Relaxed structures: amorphous Ge27Sb20As13Se40

A learned potential made each cell by melting and quenching, and DFT then relaxed it at 0 K.

A cell of the glass, with its volume free (As13Ge26Sb19Se39), relaxed in r2SCAN+rVV10:
97
Lattice="13.9885 0 0 0 13.9885 0 0 0 13.9885" pbc="T T T"
Sb 2.801 5.704 0.109
Sb 13.128 8.997 0.152
Se 9.647 11.519 0.156
Ge 10.464 9.278 0.428
Se 2.742 13.673 0.437
Ge 1.496 1.743 0.529
Se 3.296 10.053 0.954
Sb 13.038 0.798 1.089
Se 5.155 5.192 1.347
Se 13.447 4.659 1.404
Se 6.514 8.661 1.503
Ge 4.74 2.76 1.635
Se 8.719 5.334 1.643
As 0.85 12.831 1.778
Ge 8.034 0.459 2.558
As 2.457 2.715 2.633
Sb 1.517 5.581 2.729
Ge 8.21 7.412 2.654
Se 0.354 8.172 2.775
Se 10.205 8.707 2.764
Ge 2.336 9.464 3.083
Se 7.758 12.172 3.323
As 6.323 2.074 3.379
Sb 11.978 4.057 3.435
Se 9.669 1.783 3.681
Sb 3.987 12.823 3.811
Ge 8.183 3.853 3.86
Se 11.776 12.618 4.064
Se 3.888 7.98 4.169
As 1.646 11.464 4.333
As 2.729 1.146 4.516
Se 13.55 2.205 4.585
Ge 9.611 12.116 4.803
Se 7.472 6.973 4.886
Se 4.717 4.638 5.111
As 13.141 5.859 5.071
Ge 4.845 2.223 5.413
As 10.718 6.252 5.47
Ge 11.761 0.539 5.762
Sb 6.703 9.261 6.016
Sb 2.137 7.709 6.126
As 11.409 8.549 6.1
As 9.385 9.981 6.101
Se 5 12.861 6.148
Ge 13.703 3.887 6.393
Se 9.065 13.551 6.678
Ge 1.91 11.146 6.774
Se 8.713 3.352 6.924
Sb 3.55 5.369 7.3
Ge 13.663 13.512 7.316
Se 1.808 3.438 7.415
Ge 10.387 4.93 7.558
Se 13.582 11.076 7.564
Sb 2.606 13.599 7.628
Se 5.603 1.802 7.697
Se 3.254 9.402 7.737
Ge 9.22 11.571 8.01
Se 6.619 7.721 8.124
Se 12.221 3.535 8.193
Sb 6.808 3.986 8.563
Se 6.86 11.384 8.578
Se 13.763 7.13 8.692
Sb 11.452 8.379 8.796
Se 12.061 0.26 9.15
As 9.598 6.457 9.307
Ge 6.909 9.369 9.873
Sb 11.026 11.939 10.001
Sb 2.337 12.409 10.325
Se 7.811 2.583 10.561
Se 1.575 0.932 10.731
As 9.163 9.55 10.824
Se 4.837 12.955 10.788
Ge 0.551 4.148 10.894
Ge 0.281 7.833 10.907
Se 9.088 13.423 10.898
Ge 13.254 0.735 11.283
Se 4.834 5.312 11.339
Se 2.469 8.63 11.253
Sb 4.314 2.663 11.465
Se 12.663 9.479 11.52
Sb 10.487 5.697 11.728
Se 12.545 2.91 11.815
As 5.379 9.168 11.834
Ge 8.343 11.489 12.129
Ge 8.401 4.071 12.339
Se 13.972 6.037 12.44
Ge 9.277 7.939 12.68
Ge 2.12 3.37 12.765
Sb 5.721 11.633 12.87
As 12.313 13.252 12.984
Ge 6.4 5.396 13.158
Ge 6.904 7.824 13.283
Sb 0.373 11.565 13.476
Se 5.632 1.779 13.59
Ge 1.955 8.35 13.69
Sb 8.388 0.416 13.94
Se 9.562 2.695 13.924

A cell of the glass, with its volume free (As13Ge28Sb21Se41), relaxed in r2SCAN+rVV10:
103
Lattice="14.196 0 0 0 14.196 0 0 0 14.196" pbc="T T T"
Ge 10.083 3.453 0.169
As 11.9 1.785 0.413
Se 13.141 6.898 0.4
Se 2.101 0.588 0.507
Sb 12.786 10.358 0.473
Se 13.088 12.986 0.688
Se 10.237 10.777 0.83
Ge 7.372 8.6 1.011
Sb 2.436 10.555 1.094
Ge 4.645 3.053 1.2
Sb 5.2 11.43 1.596
Sb 13.937 2.994 1.728
Se 8.435 13.724 1.821
Se 6.9 6.347 1.891
As 10.031 5.093 2.035
Ge 12.502 5.252 2.037
Se 3.224 7.154 2.244
Sb 0.91 12.313 2.782
Se 4.571 13.674 2.787
Se 6.476 2.682 2.85
Se 2.714 3.376 2.869
Se 13.61 10.11 2.945
Ge 11.13 1.186 3.141
Sb 9.312 9.882 3.055
Ge 6.756 0.381 3.324
Ge 5.289 6.986 3.469
Ge 9.163 12.492 3.773
Se 13.196 6.39 4.005
Se 13.214 2.327 4.17
Sb 9.775 3.579 4.218
Se 2.69 10.864 4.28
Se 11.241 13.357 4.523
Se 5.936 8.932 4.641
As 1.782 2.101 4.653
Se 5.036 5.212 5.019
Sb 11.222 9.242 5.307
As 7.392 13.22 5.334
Ge 4.641 12.134 5.354
Sb 11.759 5.099 5.786
Se 9.917 7.048 5.836
Ge 1 9.876 5.817
Se 1.764 4.124 5.96
Sb 7.448 4.867 6.001
Se 2.343 7.742 5.962
Se 14.191 13.264 6.215
Se 3.721 0.226 6.268
Se 6.477 2.441 6.464
Sb 8.802 10.463 6.509
Ge 4.804 8.173 6.779
Sb 8.47 0.346 7.518
Se 12.228 1.328 7.649
Se 4.619 10.595 7.591
Ge 1.8 14.035 7.587
Sb 12.996 9.692 7.861
Ge 2.869 3.387 7.954
Ge 0.972 7.138 8.015
Ge 2.23 10.505 7.979
As 9.952 12.216 8.124
Se 9.78 4.301 8.297
Sb 7.853 8.386 8.282
Sb 12.705 12.717 8.375
Ge 5.296 3.125 8.455
As 6.168 13.711 8.744
As 6.223 5.299 8.818
Se 1.452 1.773 8.937
Ge 10.985 2.506 9.182
Sb 10.706 8.275 9.153
Se 2.345 5.225 9.437
Se 1.919 12.463 9.355
Se 1.99 8.771 9.635
Ge 9.916 10.653 10.075
Ge 5.883 1.493 10.212
As 7.57 9.966 10.417
Se 9.792 0.918 10.517
Sb 13.405 6.058 10.476
Sb 4.553 6.442 10.501
Ge 6.612 12.216 10.627
Sb 8.263 4.979 10.759
Sb 13.358 9.874 10.877
As 12.046 3.804 11.096
Ge 7.987 2.357 11.249
Se 14.033 0.397 11.485
Se 3.897 1.52 11.546
Se 4.464 11.875 11.537
As 11.736 7.815 11.604
Se 11.425 11.57 11.653
Ge 7.028 7.79 11.91
As 10.506 5.02 12.515
Ge 13.339 2.378 12.644
Se 7.708 12.868 12.671
As 4.606 4.772 12.807
Se 2.12 7.524 12.827
Ge 0.35 5.932 12.893
Se 1.592 11.306 12.883
Se 1.151 3.715 13.204
As 6.98 4.856 13.254
Se 8.908 7.901 13.404
Ge 0.711 13.43 13.369
Ge 5.432 12.809 13.52
Se 5.302 8.832 13.585
Ge 4.42 0.92 13.864
Sb 7.666 2.303 13.869
Ge 4.031 6.807 14.188

A cell of the glass, with its volume free (As13Ge26Sb19Se39), relaxed in r2SCAN+rVV10:
97
Lattice="14.1437 0 0 0 14.1437 0 0 0 14.1437" pbc="T T T"
Sb 0.252 12.01 0.145
Sb 12.509 7.259 0.223
Ge 4.004 13.382 0.229
As 11.18 3.383 0.341
Ge 6.124 4.114 0.351
As 13.264 4.684 0.435
Sb 0.232 0.738 0.639
As 8.02 5.814 0.594
As 8.303 10.313 0.977
Ge 6.401 8.922 1.388
Sb 2.052 8.188 1.641
Ge 9.479 4.268 1.894
Se 5.886 2.405 2.005
Sb 12.038 0.843 2.306
Sb 8.424 1.743 2.294
Sb 9.783 8.01 2.364
As 7.318 7.003 2.62
Sb 0.854 10.659 2.627
As 3.898 13.813 2.656
As 1.834 1.026 2.786
Sb 1.31 4.114 2.947
Ge 5.207 10.312 3.061
Se 6.532 12.316 3.162
Sb 0.105 6.822 3.315
Se 10.572 5.61 3.51
As 3.178 11.629 3.521
As 8.847 11.886 3.689
Se 12.697 13.075 3.897
Sb 12.925 3.097 4.002
Se 4.132 5.988 4.279
Sb 6.462 4.916 4.536
Ge 0.566 14.11 4.658
Sb 7.824 1.825 5.136
As 8.873 9.885 5.135
Se 5.27 9.17 5.178
Ge 2.505 4.43 5.341
Se 12.736 10.435 5.462
Se 1.236 7.83 5.572
Ge 8.421 13.402 5.634
Se 13.995 1.779 5.971
Se 9.989 2.884 6.122
Se 1.879 12.724 6.097
Se 7.857 6.413 6.239
Ge 11.289 6.822 6.298
Ge 6.844 10.455 6.446
Se 3.645 2.607 6.454
Se 13.105 5.026 6.537
Ge 10.646 10.928 6.488
Ge 13.262 8.469 6.746
Ge 5.456 4.104 6.923
Se 10.419 13.276 6.91
Se 6.5 12.752 6.959
Ge 1.409 5.853 7.155
Ge 8.757 4.521 7.344
Se 4.287 5.872 8.241
Ge 4.123 8.47 8.325
Se 6.782 9.066 8.468
Se 10.522 9.602 8.533
Se 7.084 3.321 8.56
Se 10.329 5.888 8.648
Sb 1.253 12.569 8.594
Se 0.283 9.124 8.789
Ge 12.54 4.771 8.875
Se 12.836 12.687 8.871
Se 12.342 2.46 9.121
Ge 12.581 10.423 9.498
Se 1.506 0.84 9.573
Se 5.181 0.434 9.945
Sb 9.018 12.006 10.035
Sb 6.358 10.872 10.376
Ge 4.917 6.019 10.68
Se 3.586 8.041 10.68
Sb 13.92 6.068 10.844
Se 7.24 6.7 10.856
Se 8.723 0.32 11.126
Ge 3.115 14.119 11.057
Se 2.902 11.742 11.371
Ge 12.278 2.735 11.496
Ge 4.033 3.82 11.817
Sb 11.272 6.797 11.79
Se 12.41 10.142 11.816
Ge 6.468 0.632 11.917
Ge 7.009 8.789 12.046
Se 12.236 0.457 12.144
Se 6.51 3.082 12.218
Sb 10.117 4.135 12.191
Ge 10.122 10.904 12.263
As 0.125 3.91 12.402
Se 3.148 1.108 13.143
As 9.113 8.88 13.323
Ge 10.103 0.551 13.37
Se 0.816 7.888 13.505
Se 5.178 8.441 13.584
Se 6.325 13.135 13.625
As 2.778 11.36 13.731
Se 3.883 4.782 14.105
Se 10.457 12.377 14.11

A cell of the glass, with its volume free (As13Ge28Sb21Se41), relaxed in r2SCAN+rVV10:
103
Lattice="14.2858 0 0 0 14.2858 0 0 0 14.2858" pbc="T T T"
Sb 12.252 2.215 0.069
Ge 8.799 6.763 0.06
Sb 0.682 11.188 0.33
Se 5.6 4.712 0.833
As 10.476 5.253 1.038
Sb 0.636 5.478 1.139
Se 14.222 1.255 1.377
As 13.838 9.053 1.433
Ge 5.484 12.594 1.409
Se 7.829 13.385 1.482
Se 5.724 9.015 1.643
Se 4.253 0.353 1.653
Se 10.24 1.506 1.735
Ge 8.02 8.273 1.847
As 9.717 10.009 2.033
Sb 1.872 7.9 2.221
Se 1.949 12.067 2.417
Se 11.3 7.006 2.49
Sb 8.663 3.476 2.622
Se 11.885 12.449 2.938
Ge 8.181 11.546 3.075
As 5.816 10.856 3.166
Sb 11.826 0.477 3.74
Ge 3.376 3.645 3.706
As 7.607 6.643 3.656
Sb 13.568 5.393 3.783
Se 4.003 6.12 3.951
As 7.369 1.302 4.063
Ge 9.901 6.346 4.36
Sb 0.606 11.24 4.547
Se 10.24 4.018 4.641
Se 0.98 3.463 4.679
Se 0.616 7.609 4.676
As 3.164 10.381 4.852
Ge 9.413 0.469 5.09
Ge 8.609 12.432 5.338
Sb 6.679 8.438 5.43
Se 0.878 13.684 5.444
Sb 4.389 12.735 5.524
Se 4.089 2.616 5.82
Ge 2.783 6.961 5.784
Sb 6.637 3.09 5.87
Se 10.306 11.018 6.303
Se 10.695 7.3 6.374
Ge 9.058 9.031 6.596
Se 6.65 11.845 6.63
As 3.808 9.008 6.729
Se 10.442 1.379 7.072
Ge 0.904 4.066 7.085
Se 6.501 6.402 7.057
As 2.866 5.411 7.647
Sb 12.741 4.888 7.848
Se 0.391 10.606 7.795
Se 6.584 1.503 7.956
Se 3.779 12.816 8.026
Sb 1.181 13.188 7.983
Se 0.958 2.008 8.249
Se 13.551 7.364 8.244
Se 9.31 4.359 8.347
Ge 8.754 2.074 8.63
Ge 1.622 7.025 9.027
Se 8.797 8.881 9.032
Sb 2.499 9.626 8.988
Ge 7.091 7.182 9.208
Ge 10.381 13.507 9.424
Sb 12.069 10.658 9.787
Se 12.782 14.087 9.843
Se 4.201 3.538 10.034
Ge 2.646 1.584 10.148
Sb 7.455 11.266 10.09
Ge 8.594 5.523 10.276
Se 5.167 8.195 10.285
Ge 13.542 3.819 10.355
Ge 12.584 8.037 10.467
Se 6.263 13.851 10.578
Se 9.556 1.25 10.762
As 1.087 5.711 11.038
Ge 10.716 6.527 11.113
As 9.92 11.655 11.133
Se 2.439 12.89 11.268
Se 7.684 3.992 11.83
Ge 3.39 4.865 11.773
Se 11.83 4.636 11.998
As 0.269 7.781 12.095
Ge 13.197 13.526 12.118
Se 1.26 2.299 12.227
Ge 4.867 6.768 12.211
Se 13.102 11.1 12.156
Ge 4.532 13.52 12.228
Ge 8.035 14.166 12.324
Sb 2.749 10.261 12.72
Se 9.962 8.155 12.756
Sb 7.077 10.107 12.758
Ge 6.815 5.687 13.332
Se 11.341 14.227 13.423
Ge 4.988 11.51 13.533
Sb 1.126 14.282 13.531
Ge 4.729 1.262 13.723
Se 7.082 1.668 13.754
Se 3.448 7.842 13.796
Sb 9.205 11.656 14.025
Sb 3.293 3.557 14.121
As 13.209 7.193 14.13

A cell of the glass, with its volume free (As13Ge26Sb19Se39), relaxed in r2SCAN+rVV10:
97
Lattice="14.0324 0 0 0 14.0324 0 0 0 14.0324" pbc="T T T"
Se 12.177 5.729 0.092
Se 1.691 8.841 0.256
Sb 5.351 9.577 0.257
Ge 11.813 1.262 0.537
Ge 10.025 4.655 0.499
As 11.811 10.014 0.456
Ge 8.72 12.758 0.473
Se 2.011 4.928 1.015
Sb 8.59 6.873 1.351
Ge 13.603 4.18 1.524
Se 7.552 10.019 1.672
Sb 7.421 1.952 1.808
Ge 2.414 7.145 1.84
Sb 11.303 7.902 1.869
Se 10.6 2.801 1.972
Se 1.251 0.538 2.118
Sb 5.051 7.422 2.144
Sb 12.837 13.316 2.067
Se 4.836 1.772 2.319
Sb 0.67 9.947 2.645
Sb 3.304 11.25 2.728
Se 9.93 12.592 2.691
Ge 8.241 0.035 3.641
Se 7.569 3.815 3.624
Se 0.966 7.542 3.69
Se 6.25 12.751 4.211
Se 12.389 0.51 4.343
Ge 0.601 1.239 4.267
Ge 5.426 2.921 4.318
Sb 7.034 10.095 4.303
Sb 4.344 9.12 4.366
Se 4.267 5.11 4.526
Se 0.752 3.638 4.657
Se 11.414 5.559 4.94
Se 10.687 9.314 4.942
Ge 2.543 12.275 5.081
Se 0.288 11.413 5.316
Se 7.349 7.345 5.566
Se 2.343 0.521 5.744
Se 8.716 0.727 5.844
Ge 12.904 4.155 6.12
Sb 10.703 11.538 6.328
Ge 2.497 5.176 6.357
Ge 5.893 5.703 6.363
Ge 5.304 1.898 6.632
Sb 12.299 8.151 6.707
Se 4.156 11.511 6.692
Ge 6.728 13.465 6.723
Se 11.715 2.227 6.799
Sb 9.498 5.46 6.852
As 6.957 3.576 7.361
Se 3.21 3.094 7.612
Se 1.581 8.827 7.647
Ge 0.309 10.836 7.68
Se 8.507 10.964 7.698
Se 4.264 6.654 7.885
Se 13.866 5.272 8.027
As 10.255 7.575 8.315
As 12.076 10.352 8.28
Sb 0.152 0.671 8.452
Sb 10.27 3.297 8.628
Ge 3.452 12.064 8.922
Ge 3.811 4.763 9.442
As 1.111 12.381 9.366
Se 11.828 0.196 9.544
Se 7.646 6.035 9.63
Se 4.409 0.056 9.726
Ge 6.228 4.037 9.711
Ge 12.27 4.6 9.741
Se 8.288 0.233 9.768
Ge 8.904 11.908 9.893
Ge 2.193 8.729 9.997
Se 4.129 10.175 10.182
As 1.431 2.029 10.371
As 11.41 6.819 10.375
Sb 1.436 6.149 11.026
Ge 6.36 13.49 10.977
Se 0.352 9.91 11.082
Se 6.994 11.217 11.156
Ge 14.004 3.802 11.323
As 10.789 10.949 11.293
Ge 9.282 5.997 11.383
Ge 11.75 13.149 11.659
Se 9.581 3.788 12.295
As 6.107 7.779 12.323
Sb 6.344 3.17 12.425
Se 3.702 2.927 12.579
Sb 13.669 7.996 12.598
Sb 1.411 0.807 12.78
Ge 3.216 5.242 12.846
As 8.522 7.798 12.876
Se 10.151 0.443 13.032
Se 13.716 12.823 12.95
Se 5.974 0.338 13.061
As 9.686 10.638 13.448
As 13.579 2.649 13.485
As 5.521 5.739 13.482

A cell of the glass, with its volume free (As13Ge28Sb21Se41), relaxed in r2SCAN+rVV10:
103
Lattice="14.3578 0 0 0 14.3578 0 0 0 14.3578" pbc="T T T"
Se 13.039 2.303 0.203
Sb 1.325 6.342 0.349
Se 8.429 9.61 0.405
Sb 7.182 5.752 0.549
Sb 1.748 3.016 0.649
Ge 10.885 3.182 0.581
Sb 13.718 8.608 0.63
Sb 13.192 13.083 0.598
Se 4.181 4.016 0.711
As 2.527 11.129 0.942
Sb 2.228 14.201 0.911
Ge 6.254 12.348 1.047
Se 11.18 11.502 1.113
Se 9.716 1.226 1.303
Sb 9.487 7.295 1.286
Ge 2.632 8.724 1.776
Se 11.123 4.726 2.39
Se 5.069 8.592 2.366
Se 6.146 0.244 2.455
Ge 12.596 10.185 2.507
Sb 7.52 10.571 2.76
Ge 4.42 4.536 3.015
Ge 3.781 0.265 3.11
Sb 0.433 11.437 3.344
Sb 6.651 5.928 3.366
Se 0.4 0.604 3.542
Sb 1.091 3.227 3.545
Se 7.58 3.444 3.707
Se 2.592 5.948 3.663
Se 9.025 12.631 3.707
Se 1.578 9.2 3.935
Se 11.263 9.048 4.149
Ge 9.83 3.745 4.218
Sb 3.678 2.503 4.546
Ge 6.949 13.465 4.454
Se 10.521 1.514 4.665
As 5.361 11.585 4.675
As 3.457 13.026 5.07
Se 12.391 12.803 5.433
Ge 13.895 0.366 5.739
As 12.745 4.418 5.843
Sb 8.111 8.027 5.871
Se 10.418 5.178 6.035
Ge 12.742 9.253 6.026
As 14.21 11.301 6.091
As 6.713 0.808 6.241
Ge 3.012 6.189 6.157
Ge 12.202 2.067 6.267
Se 5.564 4.997 6.727
Sb 0.233 7.32 6.652
As 4.367 0.172 6.904
Se 2.025 4.006 6.96
Ge 5.777 10.83 7.006
Se 4.058 9.156 7.091
Se 8.325 13.622 7.293
Se 7.993 10.092 7.394
Ge 6.949 6.692 7.818
Se 11.184 9.673 7.809
As 0.865 14.299 7.828
Sb 11.399 13.098 8.147
Sb 13.766 5.08 8.258
Ge 3.99 4.16 8.535
Ge 4.922 12.641 8.488
As 11.714 1.425 8.561
Se 0.48 8.708 8.827
Ge 5.081 7.939 8.882
Sb 13.947 12.184 8.872
Se 14.07 1.648 9.087
Se 11.66 6.29 9.437
Ge 12.519 8.509 9.398
Se 3.184 6.508 9.456
Ge 8.088 14.14 9.581
Sb 8.551 5.634 9.849
Se 2.948 12.011 9.829
As 8.354 2.138 10.142
Sb 3.851 1.583 10.182
Se 6.137 13.186 10.485
Se 5.809 9.367 10.634
Se 9.974 13.282 10.823
Se 6.198 4.83 11.141
Ge 6.205 2.39 11.382
Se 2.332 3.271 11.485
Se 12.277 9.593 11.469
Ge 3.839 10.391 11.535
Ge 2.259 13.984 11.455
Ge 3.755 5.335 11.63
Se 8.722 7.591 11.556
As 9.904 1.178 11.821
As 2.023 8.811 11.856
Ge 12.667 1.685 12.159
Se 14.243 6.029 12.369
Se 12.844 13.613 12.421
Ge 12.531 7.588 12.816
Se 10.101 4.202 12.893
Ge 10.268 6.627 13.15
As 3.315 7.311 13.218
Se 4.001 13.802 13.306
Sb 0.503 10.865 13.597
Ge 8.408 0.717 13.748
Se 6.509 2.102 13.729
Ge 4.525 11.289 13.822
Se 8.054 12.754 13.79
Sb 5.92 8.364 14.232
